Relaxed surfaces of Sc2S10Al8Te8Mg3 (P2/m)

Miller indices refer to the conventional cell with roughly a = 6.8 Å, b = 3.9 Å, c = 56.2 Å, beta = 90.0°. A slab's termination, or an adsorbate's site, needn't be the most stable one. Unless it was free, the lattice is the bulk crystal's, which may come from another functional.

A (001) slab (16 Al, 6 Mg, 20 S, 4 Sc and 16 Te atoms), relaxed in r2SCAN+rVV10 with the first 50 atoms held:
62
Lattice="3.9348 0 0 0 6.7952 0 0 0 68.1517" pbc="T T F"
Mg 0 2.423 12.153
Mg 1.967 5.822 12.15
S 1.967 1.291 13.414
S 0 4.691 13.414
Al 1.967 1.292 15.569
Al 0 4.69 15.568
Te 0 0.162 16.851
Te 1.967 3.56 16.85
Te 0 2.431 20.176
Te 1.967 5.829 20.176
Al 1.967 1.301 21.458
Al 0 4.699 21.458
S 1.967 1.301 23.612
S 0 4.699 23.612
Mg 0 0.169 24.875
Mg 1.967 3.567 24.875
S 0 2.435 26.137
S 1.967 5.833 26.137
Al 0 2.435 28.291
Al 1.967 5.833 28.291
Te 1.967 1.305 29.573
Te 0 4.703 29.574
Te 0 0.177 32.898
Te 1.967 3.574 32.899
Al 0 2.444 34.182
Al 1.967 5.842 34.181
S 0 2.443 36.335
S 1.967 5.843 36.335
Mg 1.967 1.312 37.599
Mg 0 4.711 37.596
S 0 0.181 38.864
S 1.967 3.58 38.857
Al 0 0.18 41.018
Al 1.967 3.577 41.01
Te 0 2.451 42.294
Te 1.967 5.841 42.299
Te 1.967 1.303 45.561
Te 0 4.735 45.684
Al 0 0.252 46.935
Al 1.967 3.531 46.876
S 0 0.219 49.063
S 1.967 3.582 49.061
Sc 0 2.374 50.104
S 1.967 1.205 51.771
S 0 4.488 51.815
Sc 0 0 53.131
Sc 1.967 3.398 53.131
S 0 2.307 54.448
S 1.967 5.59 54.491
Sc 0 4.421 56.159
Te 1.967 1.287 7.368
Te 0 4.684 7.369
Al 0 0.156 8.675
Al 1.967 3.554 8.676
S 0 0.158 10.841
S 1.967 3.554 10.842
S 1.967 3.227 57.254
S 0 6.548 57.287
Al 0 6.536 59.425
Al 1.967 3.269 59.451
Te 0 2.064 60.663
Te 1.967 5.482 60.822

A (001) slab (32 Al, 12 Mg, 40 S, 8 Sc and 32 Te atoms), relaxed in r2SCAN+rVV10 with the first 64 atoms held:
124
Lattice="3.9348 0 0 0 6.7952 0 0 0 124.6018" pbc="T T F"
Al 1.967 3.531 34.15
Al 0 0.252 34.209
S 0 0.219 36.337
S 1.967 3.582 36.335
Sc 0 2.374 37.378
S 1.967 1.205 39.046
S 0 4.488 39.089
Sc 0 0 40.405
Sc 1.967 3.398 40.405
S 0 2.307 41.722
S 1.967 5.59 41.765
Sc 0 4.421 43.433
S 1.967 3.213 44.476
S 0 6.577 44.474
Al 0 6.543 46.602
Al 1.967 3.264 46.661
Te 0 2.06 47.852
Te 1.967 5.492 47.976
Te 1.967 0.954 51.237
Te 0 4.344 51.242
Al 1.967 3.218 52.527
Al 0 6.615 52.518
S 1.967 3.216 54.68
S 0 6.615 54.673
Mg 0 2.084 55.94
Mg 1.967 5.483 55.938
S 1.967 0.952 57.202
S 0 4.352 57.201
Al 1.967 0.953 59.356
Al 0 4.351 59.355
Te 1.967 3.221 60.637
Te 0 6.618 60.639
Te 0 2.092 63.963
Te 1.967 5.49 63.963
Al 1.967 0.962 65.246
Al 0 4.36 65.246
S 1.967 0.962 67.4
S 0 4.36 67.4
Mg 1.967 3.228 68.662
Mg 0 6.626 68.662
S 0 2.097 69.924
S 1.967 5.494 69.925
Al 0 2.096 72.078
Al 1.967 5.494 72.078
Te 1.967 0.966 73.361
Te 0 4.364 73.361
Te 1.967 3.236 76.687
Te 0 6.633 76.685
Al 0 2.105 77.969
Al 1.967 5.504 77.968
S 0 2.104 80.123
S 1.967 5.504 80.122
Mg 1.967 0.973 81.386
Mg 0 4.372 81.384
S 1.967 3.241 82.644
S 0 6.637 82.651
Al 1.967 3.238 84.797
Al 0 6.636 84.806
Te 0 2.112 86.082
Te 1.967 5.502 86.087
Te 1.967 0.964 89.348
Te 0 4.396 89.472
Al 1.967 3.192 90.663
Al 0 6.708 90.723
Te 0 2.406 6.534
Te 1.967 5.803 6.534
Al 1.967 1.275 7.841
Al 0 4.673 7.841
S 1.967 1.276 10.008
S 0 4.673 10.008
Mg 0 0.144 11.307
Mg 1.967 3.542 11.307
S 0 2.41 12.605
S 1.967 5.808 12.605
Al 0 2.411 14.772
Al 1.967 5.809 14.772
Te 1.967 1.281 16.081
Te 0 4.679 16.081
Te 0 0.161 19.71
Te 1.967 3.559 19.71
Al 0 2.428 21.019
Al 1.967 5.826 21.018
S 0 2.429 23.186
S 1.967 5.828 23.185
Mg 1.967 1.298 24.484
Mg 0 4.697 24.482
S 0 0.167 25.783
S 1.967 3.566 25.779
Al 1.967 3.567 27.946
Al 0 0.169 27.95
Te 0 2.439 29.255
Te 1.967 5.832 29.258
Te 1.967 1.303 32.808
Te 0 4.736 32.935
S 1.967 3.232 92.863
S 0 6.689 92.861
Sc 0 2.034 93.955
S 1.967 0.879 95.651
S 0 4.165 95.705
Sc 1.967 3.072 97.043
Sc 0 6.47 97.043
S 0 1.977 98.38
S 1.967 5.266 98.437
Sc 0 4.11 100.132
S 1.967 2.904 101.214
S 0 6.24 101.244
Al 1.967 2.943 103.411
Al 0 6.217 103.383
Te 0 1.741 104.631
Te 1.967 5.16 104.776
Te 1.967 0.62 108.337
Te 0 4.013 108.341
Al 0 6.283 109.645
Al 1.967 2.885 109.65
S 1.967 2.884 111.817
S 0 6.283 111.813
Mg 0 1.753 113.114
Mg 1.967 5.151 113.113
S 1.967 0.621 114.412
S 0 4.02 114.412
Al 1.967 0.621 116.58
Al 0 4.019 116.579
Te 1.967 2.889 117.887
Te 0 6.287 117.887
